Relaxed structures from a DFT study of interstitial H near the interface of amorphous SiO2 on amorphous InGaZnO4 (model 2)

They can include metastable forms and reference structures, such as a clean host or a free molecule. Learned potentials proposed many of the starting structures, and made any amorphous part.

A periodic cell (Ga20HIn20O150Si35Zn20, charge +1), relaxed in r2SCAN:
246
Lattice="11 0 0 0 11 0 0 0 26.7144" pbc="T T T"
In 10.982 9.032 0.021
O 3.469 9.114 0.039
In 8.412 5.857 0.118
Zn 9.008 1.164 0.236
O 6.977 1.498 0.19
Zn 10.704 3.526 0.628
O 7.213 4.013 0.581
O 6.672 6.967 0.713
O 6.766 9.525 0.898
Zn 5.861 0.211 0.964
O 9.732 10.536 0.981
Ga 2.521 10.531 1.081
Zn 2.677 7.602 1.197
O 9.701 7.774 1.23
Zn 2.343 2.557 1.73
O 3.938 6.273 1.69
O 4.204 0.038 1.792
O 9.527 2.406 1.81
O 1.444 9.169 1.8
O 1.002 4.077 2.037
O 9.067 5.34 2.115
O 1.605 0.851 2.157
In 8.472 9.219 2.22
Zn 10.697 6.562 2.335
Zn 10.554 0.719 2.437
In 7.877 3.452 2.583
In 5.714 6.665 2.575
O 3.518 3.334 2.978
O 1.461 6.837 2.958
In 2.82 5.255 3.177
O 6.59 2.016 3.382
O 7.452 7.655 3.45
Ga 4.542 10.277 3.47
O 8.944 10.786 3.533
Ga 1.623 8.596 3.627
O 6.738 5.081 3.666
O 3.524 8.763 3.712
In 0.043 3.599 3.811
Ga 8.472 5.997 3.845
O 6.342 10.198 3.773
Zn 4.8 2.404 4.042
Zn 1.906 0.82 4.238
O 0.151 1.628 4.272
Ga 7.383 0.651 4.363
O 9.123 4.064 4.411
O 4.428 6.265 4.419
O 10.042 6.759 4.422
O 3.838 0.636 4.502
O 0.906 10.01 4.625
O 1.523 4.637 5.104
Zn 6.852 8.689 5.107
Zn 10.085 0.094 5.158
Ga 5.709 5.15 5.345
Ga 3.708 7.719 5.453
O 4.546 3.656 5.616
O 1.788 7.787 5.553
O 8.578 1.296 5.651
O 5.005 9.021 5.979
In 0.25 6.341 6.069
O 8.25 9.558 6.143
Ga 2.755 3.624 6.165
O 6.65 6.722 6.156
O 6.107 0.986 6.334
O 2.379 1.796 6.329
In 8.952 3.211 6.38
In 4.236 0.112 6.55
O 6.996 4.219 6.467
Ga 1.08 9.469 6.47
O 3.958 6.674 7.041
O 10.979 10.96 6.951
O 9.518 5.299 7.096
Zn 7.787 0.349 7.287
Zn 6.103 2.689 7.33
O 10.829 2.986 7.331
O 2.667 9.875 7.304
Ga 0.874 1.488 7.402
Ga 7.713 5.777 7.371
O 10.84 8.291 7.422
Zn 5.556 7.752 7.475
Ga 9.032 8.812 7.584
O 2.799 4.114 7.937
O 8.026 2.248 8.168
O 1.03 6.067 8.155
Ga 2.959 5.955 8.38
O 8.212 7.372 8.414
Zn 10.86 4.526 8.474
O 4.363 0.591 8.672
O 8.381 10.102 8.815
Zn 3.339 2.544 8.971
O 1.63 1.568 9.096
O 5.36 3.058 9.094
O 5.451 8.703 9.063
O 7.249 5.171 9.151
Ga 0.628 7.751 9.195
In 3.561 9.62 9.183
O 2.538 7.657 9.568
Ga 8.617 2.682 9.831
O 4.172 5.724 9.829
Ga 8.739 6.161 9.868
Ga 5.665 4.649 9.985
O 0.495 9.503 9.976
Zn 9.857 10.535 10.037
O 9.616 4.341 10.149
O 9.941 1.475 10.267
O 10.349 7.025 10.308
In 7.081 8.956 10.269
In 5.324 1.292 10.427
Ga 0.718 1.798 10.609
O 3.674 2.46 11.018
O 3.452 10.361 11.109
O 7.372 2.173 11.157
Ga 3.625 6.9 11.198
O 7.877 7.127 11.222
O 6.127 10.59 11.33
O 8.761 9.737 11.578
O 1.012 3.286 11.744
In 1.563 9.751 11.745
O 5.868 4.749 11.823
Zn 10.554 4.634 11.946
O 5.205 7.763 11.917
O 0.788 0.651 12.043
Ga 2.84 3.559 12.135
O 2.96 5.415 12.342
In 9.621 7.923 12.327
O 2.602 7.977 12.35
In 7.678 0.39 12.463
Zn 6.832 3.377 12.743
In 6.682 6.459 12.819
In 4.402 9.543 12.802
O 10.652 6.218 12.942
Zn 1.337 6.9 13.356
O 0.285 8.922 13.432
O 6.32 1.736 13.571
In 0.171 1.823 13.557
O 10.003 3.489 13.616
O 7.836 4.817 13.717
O 9.205 0.705 13.839
O 2.509 10.246 13.826
O 8.119 7.667 13.922
O 3.211 3.334 13.971
O 5.677 10.371 14.189
In 3.702 5.319 14.32
O 5.4 6.454 14.527
Si 1.185 9.738 14.554
Si 8.962 4.154 14.686
Si 5.672 0.867 14.809
O 0.225 10.971 15.079
O 1.475 2.271 15.178
O 2.213 6.511 15.169
Si 9.586 10.962 15.236
O 4.227 1.407 15.276
O 8.123 3.049 15.524
Si 8.155 8.142 15.468
O 8.938 9.544 15.457
Si 3.163 2.595 15.575
O 9.79 4.982 15.824
O 4.033 8.283 15.812
H 1.086 1.8 15.93
Si 5.354 7.352 15.906
O 1.421 8.876 15.892
O 6.639 8.277 16.03
O 6.674 0.972 16.103
O 3.986 4.082 16.108
Si 2.532 7.755 16.19
O 9.287 0.911 16.487
Si 7.957 1.838 16.571
O 8.885 7.227 16.558
O 5.169 6.238 17.062
O 2.731 2.25 17.158
Si 9.398 5.83 17.164
Si 4.683 4.737 17.459
O 2.536 7.437 17.748
O 5.936 3.869 17.917
O 8.259 5.046 18.001
O 7.961 2.379 18.083
O 0.653 0.897 18.234
O 10.594 6.171 18.196
Si 1.964 1.887 18.508
Si 7.407 3.806 18.597
O 3.638 4.818 18.661
O 1.373 3.21 19.23
O 9.942 9.825 19.201
Si 2.597 7.903 19.301
Si 10.866 0.162 19.472
O 3.019 1.093 19.456
O 3.042 9.437 19.491
Si 10.874 6.557 19.762
O 1.145 7.544 19.884
O 3.673 7.016 20.092
O 7.393 3.825 20.202
Si 3.807 5.417 20.17
O 9.911 1.206 20.281
Si 2.659 10.775 20.333
O 9.692 7.469 20.411
O 0.126 5.147 20.541
Si 9.338 9.048 20.547
O 1.059 10.746 20.498
Si 1.258 3.977 20.652
O 5.267 5.173 20.731
O 7.742 9.116 20.891
O 2.656 4.706 21.037
Si 6.485 4.399 21.422
Si 9.409 0.642 21.73
O 7.788 0.583 21.826
O 1.016 2.834 21.767
O 9.891 10.044 21.758
O 3.325 10.897 21.779
Si 7.251 10.061 22.148
O 5.657 9.924 22.223
O 5.85 3.185 22.277
O 7.292 5.442 22.318
O 10.034 1.55 22.901
Si 4.418 10.672 22.936
Si 0.463 2.271 23.169
O 9.59 5 23.427
O 8.768 7.418 23.352
O 4.976 1.054 23.563
Si 8.233 5.893 23.552
O 7.859 9.775 23.631
Si 5.327 2.619 23.677
O 1.361 1.22 24.035
O 3.763 9.815 24.134
O 3.944 3.334 24.205
O 0.464 3.493 24.212
O 0.92 6.013 24.287
Si 8.845 8.697 24.344
Si 10.759 4.899 24.51
O 6.476 2.908 24.795
O 3.226 7.309 24.8
O 10.296 9.171 24.8
O 7.551 5.688 24.973
Si 3.954 8.686 25.273
Si 2.045 6.368 25.393
O 5.553 8.437 25.404
Si 1.17 1.283 25.657
Si 3.445 3.517 25.731
O 8.119 8.273 25.761
O 2.727 4.949 25.925
O 10.224 4.916 26.064
O 10.754 1.858 26.197
O 2.36 2.357 26.27
O 1.475 10.821 26.267
Si 6.36 2.963 26.413
Si 6.695 8.314 26.513
O 1.299 7.161 26.592
O 4.742 3.189 26.696

A periodic cell (Ga20HIn20O150Si35Zn20, charge -1), relaxed in r2SCAN:
246
Lattice="11 0 0 0 11 0 0 0 26.7144" pbc="T T T"
In 8.383 5.76 0.093
In 10.971 9.041 0.085
Zn 9.008 1.165 0.236
O 6.964 1.437 0.167
O 3.503 9.047 0.165
O 7.229 3.938 0.537
Zn 10.714 3.514 0.616
O 6.705 6.893 0.758
O 6.779 9.473 0.913
Zn 5.888 0.166 1.021
O 9.722 10.556 1.004
Ga 2.525 10.524 1.115
Zn 2.631 7.559 1.243
O 9.713 7.829 1.319
Zn 2.333 2.553 1.729
O 3.939 6.244 1.679
O 4.207 0.051 1.803
O 9.513 2.415 1.778
O 1.412 9.183 1.813
O 0.997 4.074 2.016
O 9.06 5.329 2.094
O 1.606 0.855 2.16
In 8.465 9.246 2.289
Zn 10.677 6.57 2.374
Zn 10.541 0.74 2.456
In 7.873 3.438 2.597
In 5.696 6.666 2.595
O 3.533 3.342 2.932
O 1.47 6.843 2.929
In 2.818 5.249 3.186
O 6.576 2.006 3.364
O 7.446 7.649 3.459
Ga 4.538 10.268 3.478
O 6.726 5.074 3.639
Ga 1.595 8.597 3.643
O 8.907 10.843 3.551
O 3.501 8.765 3.696
O 6.344 10.205 3.744
In 0.034 3.633 3.805
Ga 8.463 5.988 3.843
Zn 4.79 2.409 4.017
O 0.131 1.656 4.233
Zn 1.889 0.851 4.285
O 9.115 4.08 4.405
O 4.41 6.272 4.402
O 10.047 6.742 4.416
O 3.835 0.641 4.492
Ga 7.328 0.687 4.461
O 0.885 10.031 4.611
O 1.518 4.662 5.06
Zn 6.863 8.695 5.115
Zn 10.054 0.123 5.159
Ga 5.695 5.155 5.33
Ga 3.684 7.729 5.444
O 1.758 7.79 5.534
O 4.523 3.663 5.575
O 8.616 1.385 5.663
O 5 9.032 5.937
Ga 2.729 3.646 6.133
In 0.199 6.349 6.141
O 6.616 6.751 6.103
O 8.285 9.59 6.091
O 6.166 0.974 6.214
O 2.31 1.832 6.255
In 9.014 3.289 6.445
O 6.999 4.239 6.402
In 4.286 0.089 6.508
Ga 1.055 9.505 6.458
O 10.962 0.005 6.926
O 3.958 6.675 7.002
O 9.494 5.35 7.093
O 2.663 9.904 7.239
Zn 7.856 0.423 7.308
Zn 6.135 2.695 7.268
Ga 7.692 5.823 7.318
Ga 0.858 1.52 7.418
O 10.876 3.073 7.432
O 10.829 8.345 7.421
Zn 5.537 7.766 7.472
Ga 9.008 8.858 7.583
O 2.77 4.156 7.887
O 8.015 2.299 8.146
O 1.022 6.108 8.165
Ga 2.934 6.008 8.354
O 8.132 7.437 8.359
O 4.384 0.66 8.548
Zn 0.077 4.484 8.78
O 8.351 10.153 8.781
Zn 3.308 2.557 8.867
O 5.368 3.086 8.982
O 7.157 5.259 9.049
O 5.379 8.777 9.013
O 1.645 1.473 9.084
Ga 0.626 7.852 9.209
In 3.502 9.746 9.16
O 2.538 7.764 9.462
Ga 8.553 2.708 9.845
O 4.138 5.776 9.798
Ga 8.677 6.175 9.819
Ga 5.626 4.657 9.914
O 0.477 9.614 10.017
Zn 9.791 10.6 10.041
O 9.944 1.536 10.149
O 9.446 4.394 10.172
O 10.271 7.119 10.185
In 6.992 8.919 10.285
In 5.213 1.37 10.417
Ga 0.672 2.042 10.518
O 1.017 3.886 10.748
O 3.662 2.732 10.838
O 3.483 10.715 11.006
O 7.3 2.151 11.117
Ga 3.705 7.098 11.119
O 7.848 7.11 11.191
O 6.058 10.632 11.23
O 8.688 9.74 11.518
Ga 2.724 4.026 11.653
O 5.925 4.754 11.722
In 1.554 10.206 11.705
O 5.315 7.904 11.8
Zn 10.546 4.672 11.931
O 0.886 1.171 12.097
O 2.718 8.377 12.116
In 9.613 7.965 12.247
O 2.957 5.773 12.26
In 7.533 0.354 12.469
Zn 6.869 3.395 12.705
In 4.415 9.695 12.675
O 10.765 6.338 12.771
In 6.633 6.423 12.803
Zn 1.422 7.208 13.028
O 0.339 9.105 13.326
O 2.47 3.523 13.384
O 6.139 1.85 13.529
O 10.325 3.473 13.622
O 8.046 4.726 13.579
O 2.479 10.538 13.701
O 8.165 7.569 13.839
O 8.905 0.716 13.854
In 0.979 2.151 13.927
O 5.824 10.42 14.046
O 5.174 6.296 14.342
In 3.13 5.178 14.464
Si 1.191 9.954 14.47
Si 9.162 4.099 14.602
Si 5.69 0.891 14.765
O 0.162 0.169 14.886
O 1.937 6.983 14.884
Si 9.529 10.98 15.11
O 4.172 1.119 15.259
O 9.015 9.472 15.333
Si 8.172 8.093 15.372
O 8.326 3.027 15.491
O 1.854 2.432 15.719
Si 5.308 7.162 15.723
O 9.884 5.022 15.752
O 6.609 8.108 15.811
O 4.065 8.199 15.807
O 1.584 9.293 15.883
O 6.664 1.094 16.065
Si 2.472 7.949 16.056
Si 3.36 2.186 16.161
O 4.391 3.488 16.18
H 2.859 5.197 16.163
O 9.245 0.763 16.488
Si 8.038 1.83 16.531
O 8.87 7.216 16.527
O 5.284 6.029 16.886
Si 9.461 5.836 17.096
Si 4.815 4.546 17.352
O 2.368 7.541 17.612
O 3.217 1.68 17.686
O 8.397 5.007 17.988
O 8.081 2.363 18.058
O 6.062 3.869 18.079
O 10.632 6.22 18.153
O 0.764 0.642 18.401
O 3.697 4.668 18.511
Si 7.558 3.784 18.619
Si 2.042 1.629 18.768
O 1.414 3.059 19.199
Si 2.583 7.841 19.18
O 9.853 9.676 19.28
O 3.037 9.358 19.518
Si 10.868 10.938 19.56
Si 10.901 6.492 19.734
O 3.722 6.915 19.829
O 1.195 7.439 19.897
O 2.857 0.993 20.026
Si 3.859 5.322 19.986
O 7.554 3.828 20.24
O 9.96 1.049 20.339
O 0.147 5.045 20.45
O 9.723 7.346 20.485
Si 1.299 3.9 20.579
O 5.308 5.122 20.62
Si 9.298 8.905 20.642
O 0.957 10.371 20.633
Si 2.555 10.505 20.562
O 2.703 4.652 20.899
O 7.704 8.975 21.005
Si 6.537 4.417 21.364
Si 9.413 0.535 21.782
O 1.03 2.817 21.757
O 7.788 0.495 21.872
O 9.822 9.919 21.862
O 3.17 10.408 22.028
Si 7.244 9.981 22.227
O 5.897 3.23 22.259
O 7.282 5.505 22.275
O 5.649 9.87 22.317
O 10.055 1.486 22.916
Si 4.4 10.595 23.033
Si 0.475 2.246 23.152
O 4.856 1.104 23.366
O 9.583 4.982 23.395
O 8.805 7.402 23.389
Si 8.229 5.882 23.526
Si 5.306 2.626 23.611
O 7.825 9.728 23.731
O 1.387 1.214 24.029
O 3.954 3.369 24.179
O 0.456 3.478 24.184
O 0.912 6.006 24.278
Si 8.858 8.666 24.402
O 3.924 9.93 24.416
Si 10.754 4.884 24.48
O 6.451 2.8 24.76
O 3.18 7.37 24.805
O 7.532 5.632 24.934
O 10.293 9.178 24.858
Si 2.027 6.383 25.391
Si 3.988 8.657 25.396
O 5.562 8.282 25.477
Si 1.198 1.273 25.653
Si 3.454 3.532 25.708
O 8.148 8.176 25.806
O 2.742 4.97 25.899
O 10.214 4.89 26.033
O 10.775 1.838 26.186
O 2.367 2.376 26.244
O 1.527 10.817 26.267
Si 6.353 2.897 26.38
O 1.272 7.147 26.598
Si 6.727 8.237 26.565
O 4.748 3.184 26.666

A periodic cell (Ga20HIn20O150Si35Zn20, charge -1), relaxed in r2SCAN:
246
Lattice="11 0 0 0 11 0 0 0 26.7144" pbc="T T T"
O 6.982 1.461 0.129
In 8.339 5.791 0.066
In 0.005 9.059 0.126
Zn 9.024 1.19 0.225
O 3.534 9.107 0.179
O 7.242 3.951 0.513
Zn 10.694 3.573 0.613
O 6.655 6.918 0.751
O 6.785 9.51 0.95
Zn 5.914 0.222 1.039
O 9.735 10.586 1.003
Ga 2.547 10.574 1.118
Zn 2.678 7.609 1.264
O 9.752 7.871 1.375
Zn 2.335 2.592 1.696
O 3.938 6.254 1.686
O 4.229 0.094 1.815
O 9.522 2.444 1.785
O 1.451 9.223 1.827
O 0.992 4.109 2.018
O 9.036 5.355 2.075
O 1.617 0.895 2.165
In 8.478 9.256 2.3
Zn 10.547 0.76 2.448
Zn 10.683 6.553 2.374
In 7.861 3.446 2.578
In 5.69 6.672 2.607
O 3.533 3.355 2.92
O 1.47 6.858 2.932
In 2.806 5.257 3.18
O 6.569 1.992 3.334
O 7.442 7.645 3.462
Ga 4.545 10.268 3.468
O 8.904 10.854 3.546
O 6.716 5.065 3.628
Ga 1.604 8.601 3.644
O 3.515 8.761 3.702
In 0.023 3.62 3.788
Ga 8.458 5.988 3.831
O 6.344 10.195 3.763
Zn 4.779 2.397 3.993
O 0.127 1.65 4.241
Zn 1.891 0.848 4.275
Ga 7.323 0.686 4.449
O 9.105 4.073 4.388
O 4.403 6.259 4.406
O 10.043 6.724 4.419
O 3.838 0.631 4.494
O 0.888 10.026 4.612
Zn 10.053 0.102 5.149
O 1.509 4.644 5.059
Zn 6.859 8.683 5.118
Ga 5.688 5.129 5.316
Ga 3.685 7.716 5.45
O 1.759 7.777 5.533
O 4.516 3.641 5.564
O 8.611 1.363 5.651
O 5.007 9.004 5.96
Ga 2.723 3.618 6.12
In 0.203 6.324 6.127
O 6.611 6.717 6.096
O 8.294 9.565 6.084
O 6.164 0.95 6.21
O 2.313 1.802 6.249
In 9.018 3.261 6.42
O 6.997 4.204 6.381
In 4.289 0.057 6.501
Ga 1.05 9.478 6.454
O 10.949 10.969 6.922
O 3.949 6.656 7.003
O 9.5 5.311 7.091
O 2.66 9.871 7.232
Zn 7.859 0.384 7.292
Zn 6.139 2.664 7.257
Ga 7.691 5.779 7.296
Ga 0.856 1.482 7.398
O 10.873 3.03 7.418
O 10.831 8.308 7.417
Zn 5.547 7.721 7.479
Ga 9.007 8.818 7.573
O 2.763 4.106 7.881
O 8.021 2.264 8.118
O 1.03 6.073 8.155
Ga 2.934 5.955 8.339
O 8.135 7.388 8.333
O 4.401 0.58 8.558
Zn 0.071 4.447 8.749
Zn 3.317 2.491 8.843
O 8.343 10.109 8.773
O 5.351 3.025 8.967
O 7.156 5.203 9.032
O 5.384 8.705 9.04
O 1.651 1.409 9.057
In 3.505 9.676 9.143
Ga 0.631 7.802 9.2
O 2.54 7.717 9.498
Ga 8.57 2.66 9.808
O 4.146 5.74 9.76
Ga 8.688 6.126 9.777
Ga 5.612 4.606 9.876
O 0.489 9.561 10.005
Zn 9.798 10.534 10.023
O 9.94 1.472 10.142
O 9.46 4.344 10.129
O 10.275 7.063 10.165
In 6.998 8.872 10.303
In 5.216 1.271 10.42
Ga 0.675 1.954 10.495
O 1.019 3.793 10.75
O 3.648 2.603 10.824
O 7.295 2.068 11.047
O 3.489 10.577 11.018
Ga 3.712 7.035 11.107
O 7.861 7.056 11.148
O 6.069 10.556 11.305
O 8.707 9.674 11.501
Ga 2.707 3.891 11.633
O 5.813 4.688 11.701
In 1.565 10.095 11.709
O 5.319 7.807 11.837
Zn 10.524 4.602 11.907
O 0.912 1.082 12.072
O 2.989 5.652 12.209
In 9.652 7.888 12.227
O 2.721 8.241 12.215
In 7.604 0.335 12.431
Zn 6.793 3.291 12.598
In 6.707 6.316 12.75
O 10.834 6.267 12.727
In 4.398 9.591 12.722
Zn 1.484 7.024 13.153
O 8.006 4.6 13.337
O 0.336 9.007 13.274
O 6.108 1.737 13.441
O 2.541 3.401 13.401
O 10.263 3.387 13.511
O 2.457 10.468 13.732
O 9.034 0.69 13.755
O 8.221 7.449 13.798
In 0.886 2.09 13.875
In 3.474 5.032 14.245
O 5.579 10.388 14.189
O 5.311 6.135 14.383
Si 1.167 9.829 14.444
Si 9.068 4.046 14.477
Si 5.573 0.908 14.745
O 0.177 0.028 14.95
O 2.231 6.514 15.03
Si 9.525 10.929 15.066
O 4.125 1.464 15.241
O 8.947 9.45 15.183
O 8.226 2.925 15.316
Si 8.322 7.966 15.343
O 9.616 5.096 15.5
O 4.138 8.196 15.571
O 1.621 2.429 15.708
Si 5.385 7.154 15.684
O 1.537 8.926 15.717
O 6.752 7.95 15.823
O 6.574 1.065 16.017
Si 2.615 7.767 16.01
Si 3.14 2.37 16.131
O 3.878 3.931 16.139
O 9.173 0.726 16.415
Si 7.963 1.797 16.436
O 9.205 7.257 16.447
O 5.085 6.165 16.926
Si 9.666 5.793 17.124
H 0.06 5.277 17.213
Si 4.676 4.687 17.41
O 2.62 7.537 17.589
O 3.129 1.945 17.678
O 8.346 4.918 17.698
O 5.954 3.853 17.828
O 7.956 2.333 17.957
Si 7.48 3.811 18.423
O 0.722 0.829 18.502
O 3.669 4.803 18.643
O 9.861 6.559 18.68
Si 2.017 1.806 18.835
Si 2.578 7.926 19.159
O 1.426 3.23 19.313
O 2.952 9.478 19.442
O 9.879 9.825 19.475
Si 10.854 0.123 19.69
O 1.145 7.515 19.708
Si 10.774 6.679 19.949
O 2.917 1.1 19.992
O 3.681 7.069 19.96
O 7.418 3.884 20.052
Si 3.846 5.48 20.113
O 9.93 1.236 20.455
Si 2.575 10.618 20.538
O 0.174 5.218 20.601
Si 1.302 4.071 20.695
O 5.321 5.289 20.674
O 0.984 10.582 20.734
Si 9.409 9.105 20.894
O 2.725 4.784 21.039
O 10.001 7.627 21.038
O 7.8 9.129 21.178
Si 6.553 4.472 21.292
O 1.048 2.945 21.837
Si 9.384 0.763 21.916
O 7.763 0.653 22.043
O 3.258 10.444 21.965
O 9.872 10.192 22.067
O 5.898 3.3 22.207
O 7.407 5.479 22.202
O 5.704 9.92 22.45
Si 7.289 10.109 22.385
O 10 1.758 23.024
Si 4.411 10.661 23.045
Si 0.48 2.395 23.227
O 4.828 1.187 23.339
O 9.644 5.079 23.43
O 8.708 7.464 23.445
Si 8.241 5.908 23.515
Si 5.313 2.699 23.568
O 7.873 9.841 23.888
O 1.362 1.288 24.041
O 3.972 3.45 24.16
O 0.539 3.602 24.288
O 0.946 6.121 24.305
O 3.881 10.015 24.423
Si 10.796 5.001 24.528
Si 8.861 8.692 24.48
O 6.464 2.834 24.719
O 3.232 7.433 24.823
O 7.506 5.609 24.898
O 10.326 9.132 24.91
Si 2.076 6.453 25.411
Si 4.008 8.742 25.399
O 5.593 8.405 25.47
Si 1.208 1.327 25.667
Si 3.474 3.587 25.692
O 2.776 5.028 25.903
O 8.164 8.165 25.882
O 10.225 5 26.071
O 10.787 1.892 26.206
O 2.387 2.43 26.244
Si 6.369 2.92 26.338
O 1.544 10.872 26.277
O 4.77 3.214 26.64
O 1.325 7.2 26.628
Si 6.718 8.284 26.593

A periodic cell (Ga20HIn20O150Si35Zn20, charge -1), relaxed in r2SCAN:
246
Lattice="11 0 0 0 11 0 0 0 26.7144" pbc="T T T"
In 10.961 9.048 0.03
In 8.438 5.858 0.129
O 3.493 9.051 0.147
Zn 9.012 1.185 0.246
O 6.985 1.527 0.172
Zn 10.717 3.538 0.624
O 7.214 4.046 0.624
O 6.724 6.969 0.749
O 6.777 9.547 0.887
Zn 5.893 0.251 1.009
O 9.723 10.554 0.98
Ga 2.518 10.519 1.097
Zn 2.636 7.56 1.232
O 9.69 7.801 1.243
O 3.945 6.236 1.645
Zn 2.353 2.536 1.728
O 4.208 0.062 1.776
O 9.526 2.427 1.793
O 1.396 9.179 1.792
O 1.027 4.065 2.012
O 9.104 5.342 2.113
O 1.608 0.846 2.151
In 8.457 9.245 2.256
Zn 10.551 0.732 2.446
Zn 10.685 6.6 2.365
In 7.887 3.448 2.621
In 5.708 6.647 2.565
O 3.556 3.335 2.921
O 1.481 6.841 2.912
In 2.826 5.238 3.157
O 6.58 1.996 3.349
O 7.456 7.653 3.439
Ga 4.545 10.275 3.447
O 8.917 10.832 3.526
O 6.745 5.081 3.639
Ga 1.602 8.6 3.623
O 3.508 8.77 3.665
O 6.347 10.198 3.736
In 0.044 3.624 3.788
Ga 8.479 6.002 3.845
Zn 4.798 2.403 4.025
O 0.141 1.649 4.23
Zn 1.899 0.846 4.284
Ga 7.336 0.675 4.439
O 9.134 4.084 4.406
O 4.423 6.268 4.357
O 10.057 6.775 4.405
O 3.845 0.632 4.486
O 0.891 10.03 4.593
Zn 10.06 0.107 5.141
O 1.524 4.653 5.056
Zn 6.86 8.681 5.102
Ga 5.691 5.155 5.323
Ga 3.696 7.722 5.403
O 1.771 7.79 5.509
O 8.62 1.372 5.636
O 4.52 3.666 5.57
O 5.005 9.013 5.931
Ga 2.731 3.635 6.136
In 0.212 6.337 6.117
O 6.614 6.735 6.091
O 8.29 9.577 6.069
O 6.17 0.964 6.212
O 2.321 1.82 6.249
In 9.029 3.27 6.431
O 7.002 4.215 6.382
Ga 1.062 9.49 6.436
In 4.304 0.062 6.504
O 3.962 6.635 6.931
O 10.963 10.983 6.91
O 9.511 5.331 7.05
O 2.663 9.904 7.227
Zn 7.868 0.392 7.281
Zn 6.154 2.679 7.271
Ga 7.71 5.798 7.285
Ga 0.873 1.488 7.407
O 10.883 3.034 7.436
O 10.833 8.319 7.384
Zn 5.515 7.736 7.481
Ga 9.004 8.823 7.558
O 2.777 4.122 7.904
O 8.039 2.262 8.123
O 1.039 6.077 8.142
Ga 2.964 5.987 8.31
O 8.117 7.406 8.322
O 4.398 0.631 8.562
Zn 0.128 4.444 8.769
O 8.357 10.122 8.756
Zn 3.332 2.513 8.874
O 5.381 3.052 8.994
O 7.237 5.176 9.017
O 5.366 8.779 9.011
O 1.669 1.415 9.069
Ga 0.643 7.829 9.161
In 3.472 9.749 9.162
O 2.557 7.731 9.401
O 4.315 5.865 9.633
Ga 8.606 2.68 9.806
Ga 8.696 6.16 9.788
Ga 5.681 4.647 9.872
O 0.536 9.604 9.953
Zn 9.821 10.536 9.989
O 9.496 4.362 10.123
O 10.253 7.153 10.123
O 9.964 1.476 10.169
In 6.974 8.916 10.293
In 5.256 1.324 10.428
Ga 0.705 1.946 10.519
O 1.035 3.771 10.786
O 3.667 2.615 10.864
Ga 3.751 7.07 11.006
O 7.361 2.143 11.093
O 3.474 10.626 11.052
O 7.819 7.073 11.153
O 6.096 10.626 11.289
O 8.7 9.717 11.479
Ga 2.748 3.908 11.692
O 5.925 4.724 11.693
In 1.538 10.093 11.729
O 5.308 7.887 11.812
Zn 10.515 4.556 11.89
O 2.991 5.684 12.009
O 0.935 1.087 12.119
O 2.681 8.25 12.07
In 9.582 7.924 12.213
In 7.653 0.38 12.433
O 10.682 6.254 12.643
Zn 6.889 3.378 12.662
In 4.357 9.613 12.739
In 6.592 6.389 12.791
Zn 1.448 6.923 12.782
O 0.261 9.013 13.195
O 6.244 1.792 13.487
O 2.484 3.527 13.465
O 10.294 3.44 13.61
O 8.012 4.704 13.594
O 9.071 0.63 13.829
O 8.124 7.522 13.807
O 2.449 10.292 13.806
In 0.933 2.104 13.896
O 5.636 10.425 14.132
H 1.573 6.323 14.274
O 5.067 6.261 14.353
In 3.024 5.272 14.512
Si 1.131 9.632 14.464
Si 9.142 4.077 14.601
Si 5.643 0.927 14.733
O 0.211 10.865 15.053
Si 9.567 10.88 15.145
O 4.165 1.442 15.164
Si 8.099 8.05 15.338
O 8.935 9.418 15.336
O 8.331 2.975 15.472
O 1.369 8.537 15.615
O 1.675 2.414 15.724
Si 5.226 7.208 15.691
O 6.529 8.14 15.711
O 3.974 8.233 15.73
O 9.856 5.007 15.755
O 6.619 1.078 16.036
Si 3.224 2.369 16.081
O 3.974 3.891 16.09
O 2.531 6.183 16.393
Si 2.556 7.774 16.432
O 9.217 0.716 16.48
Si 8.006 1.782 16.503
O 8.732 7.156 16.513
O 5.262 6.16 16.935
Si 9.402 5.82 17.096
Si 4.701 4.703 17.353
O 3.22 1.89 17.616
O 5.978 3.844 17.813
O 2.558 8.402 17.919
O 7.983 2.329 18.026
O 8.349 4.964 17.977
O 10.557 6.28 18.15
O 0.813 0.728 18.423
Si 7.426 3.76 18.522
O 3.72 4.725 18.618
Si 2.086 1.737 18.742
O 1.422 3.137 19.219
O 9.999 9.757 19.32
Si 2.626 8.063 19.482
Si 10.91 0.092 19.616
Si 10.871 6.555 19.726
O 2.993 1.085 19.913
O 3.732 6.982 19.898
O 1.189 7.467 19.915
O 7.353 3.811 20.14
Si 3.82 5.395 20.084
O 9.884 1.153 20.313
O 3.094 9.394 20.251
O 0.087 5.098 20.438
O 9.707 7.434 20.474
Si 1.251 3.97 20.598
Si 9.314 9.002 20.632
O 5.229 5.157 20.781
O 0.985 10.746 20.801
Si 2.592 10.811 20.808
O 7.702 9.091 20.938
O 2.624 4.754 20.958
Si 6.489 4.385 21.387
Si 9.368 0.628 21.769
O 0.99 2.866 21.76
O 7.747 0.58 21.859
O 9.805 10.017 21.859
O 3.217 0.109 22.242
Si 7.199 10.061 22.177
O 5.911 3.16 22.283
O 7.312 5.424 22.292
O 5.591 9.987 22.264
O 10.002 1.572 22.911
Si 0.442 2.287 23.159
Si 4.475 10.751 23.156
O 8.754 7.438 23.336
O 9.606 5.027 23.405
Si 8.236 5.902 23.532
Si 5.418 2.667 23.72
O 7.783 9.762 23.671
O 5.173 1.075 23.763
O 1.325 1.227 24.028
O 3.995 3.345 24.193
O 0.46 3.505 24.205
O 0.928 6.026 24.268
Si 8.828 8.708 24.346
O 3.873 9.889 24.366
Si 10.765 4.915 24.496
O 6.549 3.045 24.823
O 3.21 7.344 24.806
O 10.278 9.196 24.796
O 7.582 5.707 24.966
Si 2.041 6.378 25.388
Si 3.984 8.654 25.382
O 5.565 8.326 25.457
Si 1.183 1.282 25.652
Si 3.464 3.523 25.713
O 8.138 8.266 25.771
O 2.736 4.954 25.889
O 10.234 4.924 26.049
O 10.775 1.86 26.206
O 2.381 2.358 26.235
O 1.508 10.818 26.252
Si 6.38 3.007 26.436
Si 6.727 8.306 26.545
O 1.281 7.157 26.581
O 4.755 3.204 26.686
